Relaxed structures: amorphous Sb24Ge11.5Ga10S54.5

A learned potential made each cell by melting and quenching, and set its density. DFT then relaxed only the atoms.

A cell of the glass (Ga8Ge9S44Sb20), relaxed in r2SCAN-D3:
81
Lattice="12.8438 0 0 0 12.8438 0 0 0 12.8438" pbc="T T T"
S 11.465 9.19 0.123
Sb 6.02 10.057 0.245
S 6.841 1.37 0.504
Sb 12.672 6.111 0.739
Ge 12.801 1.876 0.858
S 11.608 3.768 0.981
S 11.308 0.295 1.333
S 2.095 5.401 1.305
Sb 3.148 12.645 1.253
S 4.583 8.191 1.416
Sb 9.195 6.623 1.543
Sb 4.803 2.182 1.578
S 7.813 4.647 1.714
S 1.226 9.612 2.127
S 1.54 2.13 2.396
S 6.589 10.983 2.387
Ge 3.238 9.153 2.963
S 12.095 6.643 3.081
Sb 9.825 2.256 3.234
S 8.371 7.936 3.415
Sb 4.496 11.503 3.531
Sb 1.037 5.209 3.927
Ga 0.436 10.4 4.083
S 11.077 10.829 4.061
Sb 7.047 4.118 4.19
Sb 6.339 6.893 4.257
S 8.124 0.865 4.383
Ga 1.097 1.248 4.437
S 9.518 4.349 4.74
S 11.709 1.791 4.893
Sb 2.869 7.28 4.901
S 1.692 12.042 5.032
S 2.609 2.615 5.534
S 1.158 8.832 5.807
Ge 10.572 10.171 6.092
S 10.351 7.984 6.248
S 0.041 5.222 6.402
Ge 8.965 0.593 6.497
S 4.99 9.141 6.455
S 8.523 11.002 6.499
Ga 12.431 7.435 6.727
S 6.413 3.426 6.813
Sb 10.999 3.446 6.76
Ge 4.559 5.024 6.847
Sb 7.024 7.871 6.939
Sb 4.973 0.226 6.976
S 11.977 11.097 7.59
Ge 2.306 2.488 7.723
S 7.137 0.627 8.122
S 0.197 1.791 8.108
Ge 4.837 10.646 8.1
S 9.433 5.365 8.32
S 5.815 6.311 8.495
S 3.087 4.366 8.587
Ga 7.348 4.507 8.574
S 3.425 0.843 8.751
S 0.057 7.763 8.991
S 2.82 10.398 9.073
Sb 8.45 11.395 9.198
Sb 2.61 7.957 9.322
Ge 11.863 9.803 9.407
S 9.768 8.979 9.592
S 6.441 10.049 9.584
Ga 12.484 2.401 10.272
S 12.58 4.634 10.257
S 10.367 1.461 10.502
S 7.161 3.517 10.582
Sb 10.37 5.571 10.644
Ge 5.849 1.431 11.21
S 2.078 8.086 11.665
Sb 12.769 10.839 11.709
S 0.971 1.368 11.789
Sb 3.779 3.259 11.921
S 5.004 5.424 11.942
Ga 9.489 9.249 11.91
Sb 9.16 3.223 11.968
Ga 10.718 12.494 11.997
S 8.671 11.414 12.065
S 4.345 11.579 12.25
S 8.048 7.574 12.409
Ga 3.448 6.708 12.809

A cell of the glass (Ga8Ge9S42Sb18), relaxed in r2SCAN-D3:
77
Lattice="12.6162 0 0 0 12.6162 0 0 0 12.6162" pbc="T T T"
Sb 1.531 10.262 0.154
Ga 4.523 12.477 0.561
S 4.539 5.453 0.719
S 10.432 4.411 0.842
Sb 12.011 12.276 1.13
Ga 2.327 6.04 1.188
S 7.487 8.819 1.249
S 4.592 2.06 1.342
Sb 8.927 2.331 1.373
S 1.27 3.997 1.479
S 11.164 8.142 1.56
Ge 9.677 9.983 1.553
Sb 7.89 5.671 2.106
Ge 5.051 8.72 2.104
S 1.724 0.439 2.282
S 4.494 11.095 2.356
Ga 2.652 2.52 2.54
S 2.025 7.79 2.517
Ge 11.731 3.883 2.569
S 7.954 12.611 2.893
Ge 11.022 1.503 3.051
Ge 10.089 6.874 3.091
S 7.962 3.538 3.298
S 0.119 10.623 3.839
S 6.513 6.594 3.966
Sb 5.792 0.179 4.064
S 11.64 5.561 4.083
S 3.353 2.969 4.631
S 9.539 8.387 4.632
Ge 9.201 0.76 4.7
Ge 4.082 5.453 4.743
Sb 1.731 12.271 4.693
Sb 1.798 7.231 4.954
S 0.039 1.337 5.318
S 3.692 8.755 5.351
S 6.113 10.798 5.37
Ga 7.925 7.121 5.649
Sb 12.34 9.257 5.849
S 7.35 1.407 6.051
S 9.809 11.691 6.064
Ge 1.421 3.02 6.232
S 4.555 5.55 6.999
S 8.539 5.487 7.143
Sb 7.558 11.739 7.129
Ga 4.632 7.813 7.163
S 6.934 8.466 7.3
S 1.142 10.677 7.253
S 2.489 1.284 7.399
Sb 11.601 6.176 7.779
S 1.328 6.964 8.136
Sb 4.377 2.561 8.318
Sb 9.424 2.625 8.579
S 11.957 2.509 8.749
Ga 8.147 7.042 8.711
S 10.341 8.159 8.729
Ga 1.743 9.09 8.739
S 3.984 8.91 9.114
S 5.174 0.345 9.153
S 8.799 0.65 9.957
Sb 1.117 0.868 10.238
Sb 2.501 3.409 10.345
Sb 11.87 4.527 10.253
S 9.401 4.205 10.409
S 0.368 9.921 10.524
Ge 6.697 1.086 10.591
S 7.439 6.905 10.831
S 6.403 3.281 10.905
Sb 4.051 6.866 11.032
Sb 11.175 8.183 11.17
Sb 7.081 9.295 11.467
S 2.89 11.996 11.635
S 9.829 10.127 11.692
S 1.699 6.837 11.751
S 12.177 1.429 12.107
Ga 4.431 3.447 12.128
S 4.604 8.954 12.287
S 6.635 12.351 12.344

A cell of the glass (Ga8Ge9S44Sb20), relaxed in r2SCAN-D3:
81
Lattice="12.8438 0 0 0 12.8438 0 0 0 12.8438" pbc="T T T"
S 9.803 4.716 0.138
S 4.647 2.444 0.33
S 7.076 7.214 0.612
Sb 9.536 10.264 0.933
S 12.025 0.465 1.02
S 1.264 10.002 1.198
S 0.632 5.826 1.526
Sb 12.251 2.758 1.57
S 4.346 12.036 1.745
Sb 1.586 12.438 1.716
S 7.87 1.966 1.971
Sb 5.242 9.812 2.177
Sb 7.35 4.294 2.528
Sb 2.871 4.712 2.557
Sb 12.563 7.872 2.744
S 1.526 2.607 3.081
Sb 9.207 7.97 3.33
S 7.039 11.189 3.424
S 10.899 2.525 3.724
Sb 5.354 0.289 3.817
S 5.228 3.827 3.822
Sb 10.602 11.788 3.859
S 10.807 6.175 4.107
S 1.549 8 4.27
Sb 0.849 11.548 4.444
Ge 9.326 4.253 4.641
S 7.277 7.645 4.74
S 10.693 9.416 4.658
Ge 1.706 5.756 4.907
Ga 6.714 9.799 5.244
Sb 0.045 2.981 5.261
S 8.014 1.362 5.48
S 4.522 9.631 5.509
Sb 3.691 11.914 5.776
S 0.472 0.707 5.939
Ga 5.224 4.486 5.992
S 3.631 6.086 6.285
Sb 9.699 12.665 6.477
S 8.261 10.575 6.764
S 7.234 4.796 6.916
S 4.896 2.256 6.958
S 0.465 6.794 7.218
Ga 7.328 2.571 7.266
S 10.762 3.725 7.351
S 12.007 10.366 7.579
S 1.813 3.706 8.049
Ga 11.516 5.833 8.123
Sb 9.387 7.434 8.137
Ge 2.342 6.148 8.436
S 2.559 9.508 8.414
Sb 1.112 11.529 8.531
Ge 3.726 2.706 8.795
Ga 7.175 10.591 8.778
S 6.062 8.649 9.132
S 5.442 11.988 9.054
S 8.222 1.711 9.177
Ge 10.206 2.732 9.277
Ge 4.397 10.076 9.522
Sb 11.093 9.276 9.618
S 9.232 11.036 9.811
Ga 0.965 2.65 9.938
S 4.979 4.157 9.92
S 2.776 1.161 10.019
S 11.915 1.427 9.965
S 8.565 6.162 10.182
S 12.124 5.385 10.285
Ge 10.141 4.616 10.804
S 0.461 11.443 10.965
S 0.899 7.88 11.106
S 3.86 10.145 11.713
S 1.68 3.915 11.816
Ge 1.668 9.814 11.845
Ge 3.942 4.116 11.909
Sb 9.426 12.461 11.865
S 7.03 12.68 12.232
Ga 1.728 6.27 12.418
Sb 7.043 2.302 12.543
Ga 8.997 6.826 12.46
S 3.99 6.228 12.59
S 10.615 8.378 12.584
Sb 6.951 9.579 12.718

A cell of the glass (Ga8Ge9S43Sb18), relaxed in r2SCAN-D3:
78
Lattice="12.6701 0 0 0 12.6701 0 0 0 12.6701" pbc="T T T"
S 2.747 10.43 0.034
S 2.177 6.819 0.244
Ga 11.311 5.561 0.344
S 8.262 1.253 0.361
Sb 8.359 8.151 0.448
S 8.945 10.571 0.362
S 9.172 4.858 0.715
Sb 6.705 11.102 1.221
S 5.677 3.948 1.259
S 6.073 8.751 1.296
Ge 3.221 4.148 1.384
Ge 9.675 2.602 1.662
Sb 2.901 7.952 2.276
S 12.014 5.833 2.636
S 9.426 8.28 2.702
Sb 12.317 0.766 2.755
S 2.97 2.263 2.779
Sb 5.643 2.13 2.934
S 1.129 11.418 2.987
Sb 9.493 5.908 3.211
S 3.217 5.69 3.347
Sb 0.088 8.231 3.304
S 8.209 2.955 3.445
S 10.13 12.485 3.386
Sb 7.863 10.53 4.282
Ga 8.91 1.195 4.769
S 6.615 6.833 4.811
S 3.884 9.425 4.973
S 5.359 3.32 5.131
Ga 4.77 5.571 5.101
Ge 1.567 12.112 5.065
S 0.185 1.228 5.177
S 3.597 0.237 5.297
Ge 2.921 2.547 5.254
S 7.092 12.618 5.315
Sb 11.175 3.726 5.433
S 1.056 7.216 5.365
Ge 6.035 8.927 5.436
S 10.174 6.098 5.859
Sb 9.942 9.672 6.233
S 9.637 2.299 6.628
S 0.866 10.69 6.577
Ga 12.159 6.46 6.944
Sb 2.499 8.678 6.887
S 3.593 5.953 7.039
S 0.164 4.31 7.09
S 6.14 9.132 7.663
S 9.581 11.646 7.666
Ge 8.213 8.244 7.791
Sb 7.974 5.529 8.049
Sb 4.991 12.515 8.002
S 4.489 2.247 8.223
Sb 11.721 0.371 8.319
S 12.226 8.028 8.524
Ga 4.384 6.059 9.213
S 2.973 11.681 9.275
S 9.915 5.27 9.538
S 0.98 2.207 9.62
S 10.298 1.72 9.847
S 4.001 8.202 9.919
S 8.831 8.841 9.909
Sb 7.002 0.335 10.039
S 6.464 5.683 9.965
Ga 10.637 7.341 10.005
Ga 3.253 2.344 10.076
Ge 0.753 4.598 10.075
Ge 9.397 11.219 10.174
Sb 12.167 11.121 10.522
S 3.156 4.604 10.589
Sb 1.968 8.574 11.17
Ga 12.005 1.875 11.306
S 5.923 11.187 11.346
Ge 3.716 11.859 11.336
Sb 6.901 2.745 11.722
S 3.597 1.272 12.061
S 11.365 7.629 12.138
S 0.001 3.848 12.343
S 12.309 12.657 12.446

A cell of the glass (Ga8Ge10S45Sb20), relaxed in r2SCAN-D3:
83
Lattice="12.9436 0 0 0 12.9436 0 0 0 12.9436" pbc="T T T"
S 6.41 2.619 0.056
Sb 2.844 1.018 0.447
S 0.646 10.686 0.401
S 11.205 5.516 0.846
S 7.463 7.381 0.828
Sb 11.666 12.296 0.754
Sb 2.218 4.698 0.937
S 10.478 8.888 0.981
Sb 6.023 10.925 1.008
S 9.861 2.105 1.45
Ga 9.575 6.889 1.478
S 1.841 7.09 1.717
Ge 0.574 0.935 1.888
S 7.915 11.882 2.219
Ge 7.006 3.214 2.258
Sb 4.007 12.376 2.545
S 5.422 4.983 2.589
Sb 0.242 3.47 2.777
S 5.316 1.5 3.159
S 5.376 8.209 3.339
S 8.83 5.772 3.485
Sb 0.182 10.302 3.511
Sb 8.434 9.9 3.652
S 2.524 3.494 3.756
S 0.871 12.672 3.804
Ge 6.59 6.313 3.87
Sb 2.91 7.138 3.87
S 2.2 9.375 4.628
S 12.238 6.142 4.866
S 8.11 2.093 4.99
Sb 5.914 9.933 5.057
Sb 9.95 11.894 5.061
Ge 5.962 1.709 5.274
Ga 10.041 6.215 5.416
S 11.887 10.474 5.654
Ga 2.571 3.573 5.96
S 11.215 1.949 6.101
S 6.404 6.152 6.062
S 9.471 8.252 6.063
S 4.966 3.438 6.301
S 5.348 12.899 6.523
S 1.786 1.543 6.679
Ga 9.184 2.665 6.904
Ge 0.18 6.413 6.897
S 2.231 5.522 7.017
Sb 7.137 8.237 7.112
S 8.91 11.42 7.277
S 9.545 4.911 7.369
Ge 12.666 1.634 7.717
Sb 0.608 8.85 8.024
Ga 7.182 12.712 7.977
Ga 3.49 0.606 8.06
S 2.853 11.464 8.223
Ge 11.68 5.063 8.386
S 4.426 8.364 8.35
S 12.73 12.551 8.513
S 7.767 1.912 8.623
Ga 5.718 3.189 8.579
Sb 10.721 8.631 8.888
S 6.135 5.296 9.065
S 12.474 3.166 9.318
Ga 4.334 10.324 9.458
S 4.153 2.006 9.636
S 6.497 11.29 9.643
Sb 3.462 6.587 9.839
Sb 10.608 12.57 9.867
S 11.121 6.379 10.153
S 1.469 8.164 10.215
S 8.035 7.826 10.472
S 11.003 10.307 10.786
S 9.564 3.463 11.287
Sb 6.805 5.889 11.508
Sb 1.816 11.915 11.58
S 12.011 0.641 11.665
S 3.842 10.488 11.684
S 1.091 5.036 11.768
Sb 5.91 12.755 11.768
S 8.436 12.91 11.875
S 4.649 7.029 11.951
Ge 12.613 6.869 12.214
Sb 8.467 9.281 12.46
Ge 8.552 2.049 12.608
Ge 11.335 3.26 12.858

A cell of the glass (Ga8Ge9S44Sb20), relaxed in r2SCAN-D3:
81
Lattice="12.8438 0 0 0 12.8438 0 0 0 12.8438" pbc="T T T"
Sb 4.806 9.867 0.194
S 0.611 12.151 0.254
S 10.018 0.536 0.472
S 2.931 2.82 1.396
S 4.524 6.072 1.396
Ge 4.97 3.907 1.608
S 9.194 7.172 1.617
S 9.024 3.75 1.873
Ga 1.124 7.925 2.014
S 6.486 0.897 2.093
S 12.075 9.108 2.106
Sb 8.809 9.478 2.419
Sb 11.328 12.613 2.376
S 0.401 5.677 2.493
S 3.553 11.887 2.696
Sb 12.498 2.293 3.019
S 2.948 8.435 3.064
S 6.438 9.062 3.06
Ga 8.161 2.053 3.16
Sb 8.285 5.608 3.256
Ge 1.91 3.739 3.486
Ge 5.136 0.16 3.695
S 9.648 0.61 4.133
Ge 5.257 3.604 4.098
Ga 2.57 10.355 4.158
Ge 12.047 9.405 4.29
Ge 12.343 5.889 4.619
S 9.83 9.525 4.716
S 3.976 1.86 4.784
S 7.26 3.15 4.947
S 0.495 11.112 4.867
S 4.659 5.534 5.024
S 10.153 5.645 5.006
S 6.552 12.16 5.2
Sb 11.336 2.345 5.446
S 0.168 7.784 5.504
Sb 6.166 9.736 5.468
S 0.413 4.322 5.845
S 3.814 9.969 6.026
Sb 3.607 5.416 7.243
Sb 4.901 0.986 7.512
Sb 9.484 11.765 7.538
S 11.656 0.056 7.674
S 8.342 1.427 7.66
S 2.609 0.301 7.773
S 10.752 9.269 7.784
Sb 8.871 7.686 8.041
Sb 7.905 3.913 8.109
Sb 10.454 5.216 8.119
S 5.335 6.891 8.1
S 4.451 3.355 8.401
S 6.123 10.1 8.636
Ge 2.051 2.371 8.706
S 0.492 7.124 9.222
Sb 4.113 8.845 9.208
Ga 12.029 8.973 9.647
Sb 11.757 1.574 9.678
S 0.521 10.757 9.736
S 9.001 11.591 9.91
S 5.764 0.709 10.019
Sb 8.829 1.959 10.014
Ga 6.732 11.494 10.296
S 10.034 5.173 10.747
S 2.463 1.573 10.924
Sb 8.823 7.439 10.977
S 6.32 4.832 11.08
S 2.619 5.183 11.069
S 3.601 10.966 11.177
Ge 0.805 6.59 11.323
S 5.322 8.048 11.295
S 10.847 8.663 11.564
Sb 11.425 12.146 11.601
Ga 1.452 10.547 11.753
Ge 4.483 0.895 12.047
Ga 4.665 5.985 12.017
Ga 1.919 3.306 12.241
Sb 6.408 2.856 12.516
S 12.513 3.207 12.452
S 6.911 10.936 12.486
S 1.707 8.276 12.575
Sb 11.607 5.472 12.703
